Relaxed structures: BaSr15

One point defect at a time was put into BaSr15: Sr vacancy (site 1 of 7); Sr vacancy (site 3 of 7). The perfect cell has 32 atoms. Its lattice was held, and the atoms relaxed.

BaSr15 (P4/mmm), relaxed in r2SCAN:
{"group": "P4/mmm", "cell": {"a": 6.163, "c": 24.158}, "sites": [["Ba", "1a", 0, 0, 0], ["Sr", "1b", 0, 0, 0.5], ["Sr", "1c", 0.5, 0.5, 0], ["Sr", "1d", 0.5, 0.5, 0.5], ["Sr", "2g", 0, 0, 0.2524], ["Sr", "2h", 0.5, 0.5, 0.2528], ["Sr", "4i", 0, 0.5, 0.1289], ["Sr", "4i", 0, 0.5, 0.3761]]}

BaSr15 (P4/mmm), relaxed in PBEsol:
{"group": "P4/mmm", "cell": {"a": 5.969, "c": 23.54}, "sites": [["Ba", "1a", 0, 0, 0], ["Sr", "1b", 0, 0, 0.5], ["Sr", "1c", 0.5, 0.5, 0], ["Sr", "1d", 0.5, 0.5, 0.5], ["Sr", "2g", 0, 0, 0.2521], ["Sr", "2h", 0.5, 0.5, 0.2524], ["Sr", "4i", 0, 0.5, 0.1282], ["Sr", "4i", 0, 0.5, 0.376]]}

A neutral Sr vacancy (site 1 of 7) in BaSr15 (P4/mmm), 32-atom cell, relaxed in r2SCAN:
{"group": "I4/mmm", "cell": {"a": 8.716, "c": 48.317}, "sites": [["Ba", "4e", 0, 0, 0.2497], ["Sr", "2b", 0, 0, 0.5], ["Sr", "4c", 0, 0.5, 0], ["Sr", "4d", 0, 0.5, 0.25], ["Sr", "4e", 0, 0, 0.1237], ["Sr", "4e", 0, 0, 0.3774], ["Sr", "8g", 0, 0.5, 0.1221], ["Sr", "16m", 0.2489, 0.2489, 0.0607], ["Sr", "16m", 0.2494, 0.2494, 0.315]]}

A neutral Sr vacancy (site 1 of 7) in BaSr15 (P4/mmm), 32-atom cell, relaxed in PBEsol:
{"group": "I4/mmm", "cell": {"a": 8.441, "c": 47.08}, "sites": [["Ba", "4e", 0, 0, 0.2498], ["Sr", "2b", 0, 0, 0.5], ["Sr", "4c", 0, 0.5, 0], ["Sr", "4d", 0, 0.5, 0.25], ["Sr", "4e", 0, 0, 0.1237], ["Sr", "4e", 0, 0, 0.3774], ["Sr", "8g", 0, 0.5, 0.1223], ["Sr", "16m", 0.2485, 0.2485, 0.0605], ["Sr", "16m", 0.2495, 0.2495, 0.3147]]}

A neutral Sr vacancy (site 3 of 7) in BaSr15 (P4/mmm), 32-atom cell, relaxed in r2SCAN:
{"group": "I4/mmm", "cell": {"a": 8.716, "c": 48.317}, "sites": [["Ba", "4d", 0, 0.5, 0.25], ["Sr", "2a", 0, 0, 0], ["Sr", "4c", 0, 0.5, 0], ["Sr", "4e", 0, 0, 0.1225], ["Sr", "4e", 0, 0, 0.2502], ["Sr", "4e", 0, 0, 0.3764], ["Sr", "8g", 0, 0.5, 0.1224], ["Sr", "16m", 0.2492, 0.2492, 0.4393], ["Sr", "16m", 0.2495, 0.2495, 0.185]]}

A neutral Sr vacancy (site 3 of 7) in BaSr15 (P4/mmm), 32-atom cell, relaxed in PBEsol:
{"group": "I4/mmm", "cell": {"a": 8.441, "c": 47.08}, "sites": [["Ba", "4d", 0, 0.5, 0.25], ["Sr", "2a", 0, 0, 0], ["Sr", "4c", 0, 0.5, 0], ["Sr", "4e", 0, 0, 0.1225], ["Sr", "4e", 0, 0, 0.2502], ["Sr", "4e", 0, 0, 0.3764], ["Sr", "8g", 0, 0.5, 0.1225], ["Sr", "16m", 0.2487, 0.2487, 0.4394], ["Sr", "16m", 0.2495, 0.2495, 0.1853]]}
